Relaxed structures from a DFT study of a Si dangling bond (backed by one Ge, one O and one Si) near the interface of HfO2/SiO2 on Si0.75Ge0.25(001) strained to Si

They can include metastable forms and reference structures, such as a clean host or a free molecule. Learned potentials proposed many of the starting structures, and made any amorphous part.

A reaction's end (Ge22H5Hf33O130Si100, charge -1), relaxed in r2SCAN:
290
Lattice="10.8885 0 0 0 10.8885 0 1.0626 -0.3853 38.1647" pbc="T T T"
O 2.841 2.77 0.065
O 8.31 8.138 0.111
Si 4.047 3.867 0.225
Si 9.474 9.275 0.201
Si 1.595 1.753 0.331
Si 1.997 7.064 0.299
Si 4.067 9.393 0.281
Si 7.202 6.986 0.402
Si 7.5 1.806 0.493
Si 9.14 3.575 0.487
Ge 2.826 0.061 1.543
Si 0.241 8.145 1.501
Si 8.512 0.054 1.638
Si 5.674 2.779 1.61
Si 3.068 5.511 1.64
Ge 5.587 8.187 1.63
Ge 8.301 5.396 1.731
Ge 0.067 2.76 1.764
Si 4.292 1.381 2.941
Ge 1.557 4.215 2.999
Si 9.804 6.796 2.962
Si 1.518 9.528 2.973
Ge 7.018 9.618 2.973
Si 6.914 4.098 3.135
Si 4.334 6.812 3.111
Si 9.765 1.298 3.175
Si 5.611 0.047 4.375
Ge 2.931 2.741 4.362
Si 8.345 2.719 4.429
Si 0.198 5.514 4.43
Si 2.91 8.205 4.371
Ge 8.401 8.165 4.352
Si 0.257 -0.039 4.473
Si 5.649 5.479 4.516
Si 1.587 1.373 5.808
Si 6.974 1.374 5.756
Si 4.257 4.112 5.789
Si 9.733 4.104 5.781
Si 7.04 6.836 5.829
Si 1.561 6.858 5.753
Si 9.74 9.526 5.779
Si 4.284 9.555 5.772
Ge 8.355 0.01 7.14
Ge 5.612 2.725 7.149
Si 2.965 0.047 7.171
Si 0.208 2.741 7.163
Ge 2.899 5.487 7.161
Si 8.409 5.48 7.177
Si 5.655 8.201 7.17
Ge 11.068 8.152 7.173
Si 9.736 1.379 8.528
Ge 6.998 4.128 8.547
Si 4.307 6.825 8.543
Ge 1.567 9.571 8.546
Si 4.292 1.379 8.591
Si 1.542 4.112 8.557
Si 9.723 6.806 8.608
Si 7.01 9.541 8.567
Si 5.691 0.035 9.937
Si 11.035 0.01 9.912
Si 2.949 2.798 9.91
Si 5.622 5.477 9.942
Ge 8.364 2.712 9.955
Si 11.095 5.454 9.96
Ge 2.955 8.175 9.96
Si 8.359 8.192 9.954
Si 1.546 1.404 11.138
Si 9.703 4.121 11.3
Si 1.558 6.811 11.344
Si 6.977 6.829 11.287
Si 4.37 9.564 11.287
Si 7.005 1.352 11.398
Si 4.305 4.124 11.37
Si 9.701 9.552 11.366
Ge 2.952 0.106 12.506
Ge 11.083 2.688 12.563
Si 2.958 5.518 12.723
Ge 8.345 5.503 12.699
Ge 5.681 8.195 12.749
Si 11.074 8.168 12.701
Si 8.342 -0.008 12.805
Si 5.667 2.74 12.765
Si 1.639 9.59 13.873
Ge 1.489 4.155 13.954
Si 4.277 1.343 14.066
Si 9.778 1.345 14.064
Si 9.808 6.775 14.111
Si 7.006 4.108 14.157
Si 4.231 6.908 14.181
Ge 7.045 9.522 14.346
Si 2.623 2.535 15.202
Si 0.55 0.187 15.292
Si 8.76 3.016 15.334
Si 3.26 8.771 15.346
Si 5.85 5.761 15.433
Si 5.052 10.422 15.384
Si 11.042 5.345 15.527
Si 8.285 7.809 15.592
O 1.579 1.38 15.735
O 9.828 4.138 15.847
O 7.06 6.764 15.881
O 3.093 3.279 16.577
O 8.198 2.2 16.653
O 11.196 10.257 16.708
H 5.284 -0.036 16.796
O 2.495 8.667 16.835
O 5.135 5.408 16.868
O 8.903 8.057 17.115
Si 1.277 9.362 17.67
Si 7.887 2.713 18.147
Si 2.612 3.364 18.109
O 6.497 3.542 18.056
O 10.024 5.902 18.234
O 1.089 3.944 18.268
Si 5.326 4.634 18.257
Si 9.795 7.498 18.35
O 11.22 8.26 18.392
O 9.246 3.449 18.683
O 2.71 1.889 18.752
O 3.844 4.204 18.791
Si 10.524 4.472 18.816
O 1.958 10.254 18.849
O 7.479 1.501 19.118
H 5.057 8.445 19.286
O 5.945 5.556 19.45
H 5.072 7.717 19.494
Si 2.073 0.75 19.676
O 9.003 7.763 19.787
O 0.576 1.284 20.054
O 6.681 10.101 20.15
Si 7.546 0.569 20.415
O 10.749 4.699 20.4
O 9.135 0.261 20.63
O 2.928 0.557 21.036
Si 6.373 5.161 20.962
Si 10.408 1.034 21.221
O 7.82 4.518 21.254
Si 9.176 7.984 21.38
Hf 5.976 8.781 21.41
O 5.269 4.13 21.594
O 6.347 6.634 21.672
O 7.073 1.242 21.802
O 3.253 5.752 21.828
O 10.327 8.95 21.795
Hf 9.715 4.457 21.981
O 10.039 2.407 22.082
O 4.149 8.225 22.127
O 9.306 6.569 22.232
O 7.816 8.544 22.193
O 2.826 3.134 22.325
Si 3.875 4.347 22.348
O 1.543 7.689 22.314
O 11.075 0.278 22.496
Si 3 7.166 22.553
O 5.394 10.263 22.711
Hf 3.129 1.017 22.941
O 11.284 4.813 23.314
Hf 0.684 9.226 23.294
Hf 7.562 6.615 23.48
O 2.577 9.946 23.461
Hf 6.563 0.838 23.671
O 4.885 1.942 23.732
O 1.587 1.806 23.913
O 3.831 4.576 24.009
O 6.458 4.983 23.982
Hf 10.43 1.53 24.115
O 8.849 4.851 24.116
O 8.403 1.964 24.172
O 3.324 7.17 24.226
O 5.871 7.581 24.229
Hf 1.834 3.818 24.335
Hf 4.446 9.166 24.26
O 11.451 7.814 24.827
Hf 10.416 6.02 24.892
O 8.712 7.434 24.942
O 10.623 10.587 24.891
O 6.215 10.128 25.034
O 3.71 0.328 25.221
Hf 7.498 3.588 25.169
Hf 5.029 5.897 25.151
O 10.985 3.062 25.421
O 1.363 5.465 25.638
O 6.565 1.652 25.694
Hf 4.528 2.181 25.868
O 2.707 3.002 26.066
O 5.58 3.991 26.099
Hf 2.149 7.302 26.168
O 3.705 8.759 26.176
O 6.689 6.252 26.494
O 3.75 6.003 26.675
O 8.593 9.751 26.677
O 9.77 5.979 26.768
Hf 6.81 -0.258 26.896
Hf 8.285 7.567 26.935
Hf 10.513 10.402 26.944
O 1.446 0.759 27.006
O 1.272 9.104 27.027
O 7.986 3.737 27.066
Hf 3.015 10.457 27.051
O 9.915 1.434 27.191
Hf 0.931 2.699 27.313
O 4.681 0.879 27.51
O 6.476 8.809 27.709
Hf 6.5 4.896 28.054
O 1.939 6.891 28.235
O 9.964 7.929 28.175
O 7.255 1.115 28.341
O 10.379 3.896 28.359
Hf 8.867 2.476 28.531
O 2.227 3.779 28.481
O 4.892 3.658 28.625
Hf 3.371 5.457 28.655
O 8.013 6.153 28.713
Hf 9.944 5.838 28.906
O 5.215 6.376 29.011
O 2.764 9.704 29.021
O 10.609 10.318 29.031
Hf 0.824 8.495 29.133
Hf 5.586 1.859 29.357
O 0.914 1.85 29.506
Hf 5.753 8.318 29.541
O 7.289 3.447 29.56
O 5.399 10.475 29.823
O 3.716 1.492 30.052
O 11.056 6.921 30.27
O 9.267 1.861 30.428
Hf 2.347 2.954 30.357
O 2.893 5.097 30.542
O 7.371 8.197 30.517
Hf 10.889 0.473 30.739
Hf 3.592 10.347 30.675
O 9.527 4.648 30.891
O 4.391 8.455 31.042
O 0.912 9.344 31.042
O 5.84 2.486 31.393
Hf 7.918 3.224 31.549
O 1.936 0.838 31.757
O 1.042 3.669 31.81
Si 10.563 4.485 32.111
Si 7.699 8.389 32.087
O 3.49 3.362 32.228
O 7.06 4.912 32.219
Hf 11.153 7.852 32.296
O 9.87 0.076 32.432
O 2.38 7.194 32.414
O 9.16 7.825 32.351
O 7.452 9.934 32.467
Hf 2.5 5.165 32.617
Si 4.822 2.583 32.669
O 7.794 1.687 32.781
O 11.221 5.795 32.776
O 6.488 7.573 32.9
O 3.199 9.82 32.856
O 4.252 1.098 33.037
Si 8.397 0.228 33.078
Si 2.737 0.459 33.146
O 4.712 5.926 33.091
Hf 4.041 7.934 33.113
O 9.74 3.57 33.208
Si 6.362 5.92 33.237
O 5.432 3.304 33.999
O 11.183 8.71 34.083
O 1.912 0.766 34.461
O 2.429 5.176 34.577
O 7.174 5.823 34.648
O 8.25 0.047 34.7
Si 9.964 3.419 34.872
O 3.404 7.588 34.968
O 11.494 2.871 35.199
O 8.771 2.49 35.405
O 9.624 4.9 35.408
O 9.246 7.455 35.383
O 3.475 2.531 35.468
Si 5.102 2.785 35.529
Si 10.744 8.126 35.517
Si 1.943 1.95 35.583
Si 8.476 6.047 35.61
Si 2.427 6.428 35.6
Si 7.791 1.222 35.712
O 6.178 1.548 35.657
O 11.806 6.958 35.867
O 5.439 3.782 36.775
O 10.808 9.2 36.762
O 1.85 1.262 37.043
O 2.834 5.858 37.067
O 7.861 5.975 37.108
O 8.115 0.761 37.214
H 5.779 9.581 37.236
H 10.694 3.618 37.328
O 4.016 7.91 37.962

A reaction's end (Ge22H5Hf33O130Si100, charge -1), relaxed in r2SCAN:
290
Lattice="10.8885 0 0 0 10.8885 0 1.0626 -0.3853 38.1647" pbc="T T T"
O 2.836 2.768 0.063
O 8.308 8.134 0.112
Si 4.041 3.865 0.233
Si 9.47 9.274 0.212
Si 1.589 1.752 0.337
Si 1.991 7.066 0.303
Si 4.061 9.393 0.284
Si 7.2 6.985 0.412
Si 7.492 1.805 0.497
Si 9.13 3.575 0.488
Si 0.238 8.142 1.511
Ge 2.822 0.059 1.551
Si 8.504 0.054 1.643
Si 5.669 2.776 1.619
Si 3.061 5.513 1.643
Ge 5.58 8.187 1.634
Ge 8.298 5.394 1.742
Ge 0.058 2.763 1.765
Si 4.287 1.379 2.952
Ge 1.546 4.22 2.999
Si 9.801 6.795 2.974
Si 1.515 9.525 2.981
Ge 7.011 9.618 2.979
Si 6.91 4.093 3.143
Si 4.327 6.81 3.115
Si 9.759 1.3 3.178
Si 5.608 0.044 4.388
Ge 2.917 2.746 4.357
Si 8.341 2.716 4.439
Si 0.196 5.512 4.445
Si 2.907 8.202 4.381
Ge 8.392 8.164 4.358
Si 0.252 -0.037 4.473
Si 5.642 5.476 4.517
Si 1.579 1.378 5.807
Si 6.973 1.369 5.771
Si 4.246 4.11 5.786
Si 9.73 4.1 5.795
Si 7.028 6.833 5.833
Si 1.563 6.855 5.769
Si 9.735 9.529 5.78
Si 4.281 9.551 5.786
Ge 5.593 2.721 7.147
Ge 8.359 0.007 7.157
Si 2.958 0.06 7.167
Si 0.204 2.735 7.176
Ge 2.907 5.484 7.177
Si 8.395 5.478 7.176
Si 5.652 8.192 7.188
Ge 11.061 8.158 7.173
Ge 6.973 4.127 8.534
Ge 1.557 9.594 8.53
Si 4.288 1.371 8.602
Si 9.73 1.382 8.551
Si 1.537 4.11 8.559
Si 4.307 6.826 8.572
Si 9.725 6.793 8.594
Si 7.011 9.533 8.578
Si 5.691 0.025 9.947
Si 11.038 0.008 9.925
Si 2.95 2.798 9.923
Si 11.091 5.451 9.949
Ge 2.921 8.189 9.95
Ge 8.344 2.732 9.953
Si 5.628 5.463 9.961
Si 8.37 8.179 9.956
Si 1.587 1.364 11.157
Si 9.726 4.116 11.304
Si 1.547 6.79 11.344
Si 6.994 6.813 11.302
Si 4.378 9.54 11.286
Si 7.008 1.335 11.405
Si 4.339 4.087 11.394
Si 9.71 9.542 11.375
Ge 2.995 0.082 12.534
Ge 11.014 2.561 12.524
Ge 8.364 5.481 12.708
Si 3.046 5.575 12.668
Ge 5.681 8.172 12.742
Si 11.094 8.164 12.705
Si 8.33 -0.039 12.798
Si 5.684 2.704 12.795
Ge 1.035 4.608 13.322
Si 1.654 9.585 13.886
Si 4.379 1.231 14.116
Si 9.754 1.28 14.094
Si 9.73 6.873 14.134
H 2.376 3.345 14.188
Si 7.008 4.106 14.168
Si 4.26 6.894 14.209
Ge 7.035 9.496 14.347
Si 2.758 2.393 15.246
Si 0.555 0.172 15.295
Si 8.724 2.962 15.328
Si 10.884 5.228 15.268
Si 3.261 8.738 15.36
Si 5.087 10.338 15.425
Si 5.865 5.751 15.456
Si 8.238 7.848 15.638
O 1.532 1.425 15.705
O 9.85 4.061 15.851
O 7.069 6.745 15.948
H 0.906 5.703 16.332
O 3.013 3.334 16.548
O 8.162 2.197 16.67
O 11.224 10.266 16.73
H 5.339 -0.111 16.83
O 2.478 8.614 16.844
O 5.124 5.371 16.87
O 8.883 8.103 17.15
Si 1.288 9.348 17.683
Si 2.575 3.373 18.098
O 6.456 3.517 18.111
Si 7.855 2.705 18.166
O 10.03 5.913 18.155
O 1.056 3.961 18.264
Si 5.3 4.633 18.278
Si 9.781 7.505 18.358
O 11.214 8.253 18.398
O 2.674 1.883 18.705
O 9.21 3.469 18.68
O 3.809 4.199 18.79
Si 10.489 4.491 18.802
O 1.979 10.235 18.859
O 7.479 1.472 19.122
O 5.921 5.569 19.457
Si 2.071 0.746 19.662
O 9.009 7.723 19.809
O 0.568 1.264 20.041
O 6.674 10.055 20.148
Si 7.541 0.531 20.412
O 10.707 4.748 20.381
O 9.133 0.233 20.627
O 2.935 0.588 21.021
Si 6.37 5.174 20.961
Si 10.401 1.02 21.211
O 7.816 4.525 21.251
Si 9.191 7.975 21.397
Hf 5.994 8.781 21.462
O 5.271 4.14 21.6
O 6.366 6.643 21.677
O 7.072 1.202 21.801
O 3.242 5.749 21.826
O 10.344 8.949 21.784
Hf 9.707 4.452 21.98
O 10.034 2.403 22.058
O 4.142 8.221 22.055
O 7.842 8.547 22.222
O 2.832 3.137 22.328
O 9.32 6.567 22.257
O 1.541 7.69 22.314
Si 3.876 4.355 22.35
O 11.072 0.277 22.492
Si 3.004 7.176 22.533
O 5.398 10.257 22.732
Hf 3.133 1.027 22.931
O 11.279 4.8 23.309
Hf 0.691 9.229 23.292
O 2.587 9.949 23.446
Hf 7.569 6.616 23.491
Hf 6.571 0.837 23.684
O 4.889 1.939 23.734
O 1.589 1.805 23.904
O 3.83 4.586 24.01
O 6.457 4.989 23.984
Hf 10.432 1.532 24.109
O 8.847 4.851 24.119
O 8.403 1.969 24.164
O 3.334 7.194 24.209
O 5.869 7.597 24.209
Hf 1.836 3.819 24.335
Hf 4.435 9.181 24.282
O 11.453 7.821 24.825
Hf 10.417 6.024 24.888
O 8.715 7.44 24.948
O 10.626 10.595 24.891
O 6.215 10.135 25.048
Hf 5.029 5.908 25.147
O 3.711 0.321 25.225
Hf 7.495 3.592 25.172
O 10.989 3.057 25.42
O 1.366 5.47 25.626
O 6.57 1.659 25.698
Hf 4.53 2.182 25.872
O 2.708 3.001 26.062
O 5.577 3.996 26.096
Hf 2.146 7.305 26.171
O 3.706 8.759 26.188
O 6.688 6.259 26.486
O 3.747 6.008 26.669
O 8.595 9.758 26.681
O 9.78 5.985 26.766
Hf 6.812 -0.254 26.911
Hf 8.288 7.572 26.941
Hf 10.514 10.408 26.947
O 1.448 0.761 27.008
O 1.273 9.108 27.029
O 7.986 3.744 27.066
Hf 3.014 10.46 27.064
O 9.916 1.439 27.196
Hf 0.931 2.701 27.317
O 4.683 0.883 27.512
O 6.481 8.81 27.714
Hf 6.5 4.902 28.052
O 1.936 6.893 28.231
O 9.963 7.933 28.179
O 7.257 1.123 28.347
O 10.381 3.902 28.358
Hf 8.868 2.484 28.538
O 2.23 3.78 28.478
O 4.894 3.663 28.622
Hf 3.371 5.459 28.655
O 8.014 6.16 28.707
Hf 9.947 5.842 28.909
O 5.215 6.38 29.006
O 2.763 9.709 29.029
O 10.61 10.322 29.031
Hf 0.823 8.499 29.139
Hf 5.588 1.869 29.363
O 0.914 1.855 29.503
Hf 5.752 8.319 29.546
O 7.29 3.457 29.561
O 5.402 10.479 29.822
O 3.717 1.497 30.05
O 11.059 6.923 30.27
O 9.269 1.869 30.43
Hf 2.345 2.958 30.359
O 2.892 5.1 30.539
O 7.369 8.192 30.521
Hf 10.889 0.477 30.744
Hf 3.598 10.354 30.682
O 9.526 4.656 30.888
O 4.391 8.461 31.044
O 0.903 9.348 31.046
O 5.837 2.497 31.394
Hf 7.917 3.233 31.555
O 1.934 0.844 31.755
O 1.04 3.674 31.808
Si 10.561 4.491 32.111
Si 7.697 8.389 32.092
O 3.487 3.367 32.227
O 7.059 4.919 32.223
Hf 11.151 7.857 32.307
O 9.867 0.081 32.431
O 2.378 7.199 32.414
O 9.158 7.825 32.352
O 7.451 9.937 32.462
Hf 2.498 5.171 32.621
Si 4.819 2.589 32.672
O 7.789 1.688 32.775
O 11.22 5.8 32.777
O 6.485 7.577 32.906
O 3.196 9.824 32.854
O 4.249 1.1 33.028
Si 8.393 0.232 33.078
Si 2.734 0.463 33.147
O 4.709 5.931 33.091
Hf 4.038 7.937 33.121
O 9.734 3.573 33.203
Si 6.359 5.924 33.244
O 5.427 3.308 34.001
O 11.175 8.716 34.088
O 1.908 0.769 34.46
O 2.426 5.18 34.577
O 8.244 0.05 34.698
O 7.168 5.826 34.654
Si 9.959 3.421 34.873
O 3.397 7.591 34.968
O 11.489 2.872 35.194
O 8.763 2.492 35.397
O 9.619 4.903 35.402
O 9.239 7.458 35.384
O 3.469 2.533 35.463
Si 5.097 2.787 35.535
Si 10.736 8.129 35.525
Si 1.938 1.952 35.586
Si 8.471 6.049 35.618
Si 2.42 6.43 35.605
Si 7.785 1.224 35.714
O 6.172 1.548 35.652
O 11.798 6.957 35.86
O 5.435 3.78 36.779
O 10.805 9.199 36.769
O 1.846 1.263 37.043
O 2.827 5.86 37.069
O 7.861 5.972 37.115
O 8.11 0.763 37.212
H 5.772 9.579 37.237
H 10.676 3.617 37.325
O 4.009 7.911 37.959

A reaction's end (Ge22H5Hf33O130Si100, charge -1), relaxed in r2SCAN:
290
Lattice="10.8885 0 0 0 10.8885 0 1.0626 -0.3853 38.1647" pbc="T T T"
O 2.852 2.784 0.068
O 8.324 8.151 0.112
Si 4.058 3.88 0.232
Si 9.487 9.289 0.209
Si 1.607 1.766 0.339
Si 2.009 7.077 0.308
Si 4.077 9.407 0.282
Si 7.217 7 0.408
Si 7.511 1.818 0.5
Si 9.151 3.588 0.491
Ge 2.839 0.074 1.547
Si 0.253 8.157 1.508
Si 8.524 0.067 1.644
Si 5.685 2.792 1.615
Si 3.081 5.524 1.646
Ge 5.599 8.202 1.629
Ge 8.315 5.409 1.736
Ge 0.078 2.775 1.769
Si 4.302 1.395 2.946
Ge 1.567 4.23 3.003
Si 9.817 6.81 2.969
Si 1.529 9.542 2.977
Ge 7.028 9.631 2.977
Si 6.925 4.112 3.137
Si 4.348 6.828 3.112
Si 9.776 1.313 3.179
Si 5.622 0.061 4.379
Si 8.353 2.734 4.43
Ge 2.94 2.756 4.364
Si 0.212 5.528 4.439
Si 2.924 8.22 4.372
Ge 8.41 8.178 4.356
Si 0.266 -0.025 4.475
Si 5.661 5.494 4.516
Si 1.595 1.387 5.81
Si 6.981 1.39 5.758
Si 4.267 4.129 5.786
Si 9.741 4.117 5.782
Si 7.048 6.849 5.831
Si 1.578 6.875 5.757
Si 9.749 9.54 5.78
Si 4.293 9.57 5.774
Ge 8.36 0.025 7.139
Ge 5.614 2.739 7.148
Si 2.971 0.064 7.172
Si 0.214 2.754 7.162
Ge 2.918 5.505 7.163
Si 8.418 5.492 7.176
Si 5.662 8.215 7.172
Ge 11.081 8.167 7.172
Si 9.74 1.391 8.53
Si 1.551 4.129 8.545
Ge 7 4.142 8.541
Ge 1.578 9.584 8.549
Si 4.295 1.393 8.595
Si 4.32 6.844 8.555
Si 9.733 6.823 8.601
Si 7.012 9.561 8.565
Si 5.676 0.035 9.94
Si 11.041 0.019 9.913
Ge 8.355 2.717 9.949
Si 2.945 2.819 9.907
Si 5.65 5.502 9.947
Si 11.11 5.472 9.948
Si 8.364 8.204 9.94
Ge 2.976 8.208 9.972
Si 1.551 1.412 11.142
Si 9.711 4.132 11.271
Si 4.308 4.151 11.349
Si 1.573 6.827 11.335
Si 6.96 6.903 11.293
Si 4.417 9.545 11.327
Si 6.997 1.348 11.391
Si 9.696 9.563 11.357
Ge 2.971 0.114 12.498
Ge 11.019 2.648 12.555
Ge 8.347 5.529 12.637
Si 5.65 2.749 12.735
Si 2.968 5.541 12.713
Si 11.103 8.204 12.691
Si 8.309 -0.032 12.808
Ge 5.528 8.036 12.837
Ge 1.529 4.066 13.863
Si 1.66 9.617 13.888
Si 9.72 1.323 14.087
Si 4.284 1.354 14.071
Si 6.991 4.154 14.068
Si 9.736 6.869 14.077
Ge 6.984 9.475 14.285
Si 3.875 6.649 14.627
Si 2.623 2.515 15.222
Si 10.892 5.21 15.223
Si 0.525 0.195 15.299
Si 8.65 3.016 15.294
Si 3.264 8.81 15.395
Si 5.065 10.438 15.384
Si 5.847 5.712 15.456
H 2.942 5.957 15.621
Si 8.217 7.847 15.613
O 1.552 1.389 15.753
O 9.77 4.12 15.802
O 7.029 6.762 15.875
H 0.738 5.802 16.357
O 8.01 2.335 16.642
O 3.068 3.29 16.585
O 11.139 10.284 16.722
H 5.322 0.001 16.785
O 5.363 5.143 16.907
O 2.46 8.749 16.868
O 8.856 8.055 17.135
Si 1.226 9.401 17.69
Si 2.589 3.386 18.117
Si 7.868 2.659 18.21
O 1.064 3.979 18.237
O 10.009 5.902 18.207
Si 5.345 4.555 18.377
Si 9.761 7.497 18.361
O 11.184 8.261 18.377
O 6.434 3.363 18.471
O 9.237 3.435 18.666
O 2.666 1.912 18.762
O 3.807 4.227 18.819
Si 10.498 4.474 18.811
O 1.877 10.281 18.89
O 7.679 1.299 19.042
O 5.933 5.584 19.497
Si 2.032 0.779 19.695
O 9.008 7.742 19.821
O 11.425 1.318 20.078
O 6.705 10.014 20.159
Si 7.579 0.485 20.415
O 10.731 4.695 20.394
O 9.146 0.183 20.767
O 2.903 0.583 21.044
Si 6.396 5.157 20.99
Si 10.413 1.018 21.271
O 7.843 4.509 21.278
Si 9.209 7.974 21.411
Hf 6.02 8.748 21.472
O 5.293 4.123 21.625
O 7.038 1.224 21.748
O 6.392 6.623 21.715
O 3.267 5.737 21.849
O 10.371 8.934 21.809
Hf 9.735 4.448 22.002
O 10.05 2.397 22.124
O 4.165 8.208 22.08
O 7.864 8.536 22.247
O 2.837 3.134 22.349
O 9.34 6.558 22.262
O 1.565 7.676 22.338
Si 3.895 4.34 22.371
O 11.132 0.278 22.527
Si 3.027 7.162 22.556
O 5.435 10.235 22.729
Hf 3.123 1.02 22.948
O 11.306 4.81 23.329
Hf 0.716 9.218 23.312
Hf 7.598 6.607 23.512
O 2.615 9.935 23.466
Hf 6.583 0.844 23.651
O 4.894 1.925 23.727
O 1.605 1.81 23.948
O 3.856 4.568 24.033
O 6.48 4.979 24.004
O 8.872 4.846 24.14
Hf 10.45 1.528 24.151
O 8.415 1.951 24.169
O 3.361 7.179 24.231
O 5.897 7.589 24.233
Hf 4.466 9.173 24.287
Hf 1.855 3.822 24.357
O 11.479 7.813 24.847
Hf 10.443 6.019 24.912
O 10.646 10.58 24.91
O 8.746 7.437 24.966
O 6.232 10.146 25.042
O 3.722 0.325 25.238
Hf 7.514 3.581 25.186
Hf 5.052 5.902 25.163
O 11 3.069 25.442
O 6.579 1.661 25.69
O 1.39 5.468 25.654
Hf 4.545 2.182 25.868
O 2.726 3.003 26.088
O 5.599 3.993 26.12
Hf 2.175 7.305 26.187
O 3.73 8.762 26.198
O 6.711 6.26 26.503
O 3.774 6.008 26.688
O 8.612 9.754 26.689
O 9.799 5.982 26.788
Hf 6.833 -0.25 26.902
O 1.462 0.761 27.022
Hf 8.309 7.573 26.954
O 1.297 9.108 27.044
Hf 10.533 10.399 26.962
O 8.007 3.742 27.078
Hf 3.034 10.464 27.07
O 9.929 1.433 27.196
Hf 0.953 2.702 27.334
O 4.699 0.894 27.519
O 6.494 8.82 27.718
Hf 6.52 4.903 28.065
O 1.964 6.897 28.249
O 9.987 7.939 28.188
O 7.271 1.124 28.345
O 10.397 3.898 28.373
Hf 8.886 2.478 28.542
O 2.244 3.788 28.497
O 4.909 3.676 28.648
Hf 3.397 5.461 28.672
O 8.035 6.16 28.723
Hf 9.966 5.84 28.921
O 5.239 6.387 29.021
O 2.784 9.712 29.039
O 10.629 10.323 29.046
Hf 0.847 8.499 29.149
Hf 5.604 1.87 29.366
O 0.933 1.856 29.516
O 7.31 3.453 29.569
Hf 5.772 8.329 29.55
O 5.42 10.488 29.833
O 3.734 1.501 30.06
O 11.079 6.924 30.281
O 9.286 1.866 30.439
Hf 2.365 2.962 30.371
O 7.391 8.207 30.523
O 2.913 5.105 30.556
Hf 3.616 10.359 30.691
Hf 10.908 0.479 30.754
O 9.546 4.656 30.9
O 4.412 8.466 31.054
O 0.927 9.35 31.056
O 5.856 2.495 31.402
Hf 7.936 3.231 31.559
O 1.955 0.845 31.767
O 1.059 3.676 31.821
Si 10.58 4.493 32.121
Si 7.718 8.395 32.095
O 3.506 3.368 32.239
O 7.076 4.919 32.225
Hf 11.171 7.858 32.31
O 9.887 0.084 32.444
O 2.398 7.201 32.424
O 9.177 7.829 32.358
O 7.47 9.94 32.475
Hf 2.518 5.173 32.631
Si 4.839 2.59 32.678
O 7.809 1.692 32.788
O 11.238 5.802 32.789
O 6.504 7.579 32.906
O 3.216 9.827 32.868
O 4.27 1.103 33.042
Si 8.413 0.235 33.088
O 4.729 5.933 33.1
Hf 4.059 7.94 33.125
Si 2.755 0.466 33.157
O 9.752 3.577 33.214
Si 6.379 5.927 33.244
O 5.449 3.312 34.007
O 11.198 8.722 34.092
O 1.927 0.774 34.47
O 2.445 5.185 34.589
O 8.263 0.056 34.71
O 7.191 5.831 34.654
Si 9.977 3.427 34.88
O 3.42 7.597 34.977
O 11.508 2.879 35.203
O 8.783 2.499 35.411
O 9.64 4.91 35.412
O 9.262 7.466 35.388
O 3.489 2.54 35.472
Si 5.116 2.794 35.539
Si 10.758 8.138 35.526
Si 1.957 1.959 35.591
Si 8.492 6.057 35.617
Si 2.441 6.438 35.611
Si 7.803 1.231 35.722
O 6.191 1.556 35.666
O 11.82 6.969 35.873
O 5.452 3.794 36.781
O 10.823 9.213 36.768
O 1.862 1.273 37.05
O 2.845 5.868 37.078
O 7.877 5.985 37.114
O 8.129 0.77 37.221
H 5.785 9.593 37.233
H 10.704 3.628 37.33
O 4.025 7.923 37.966
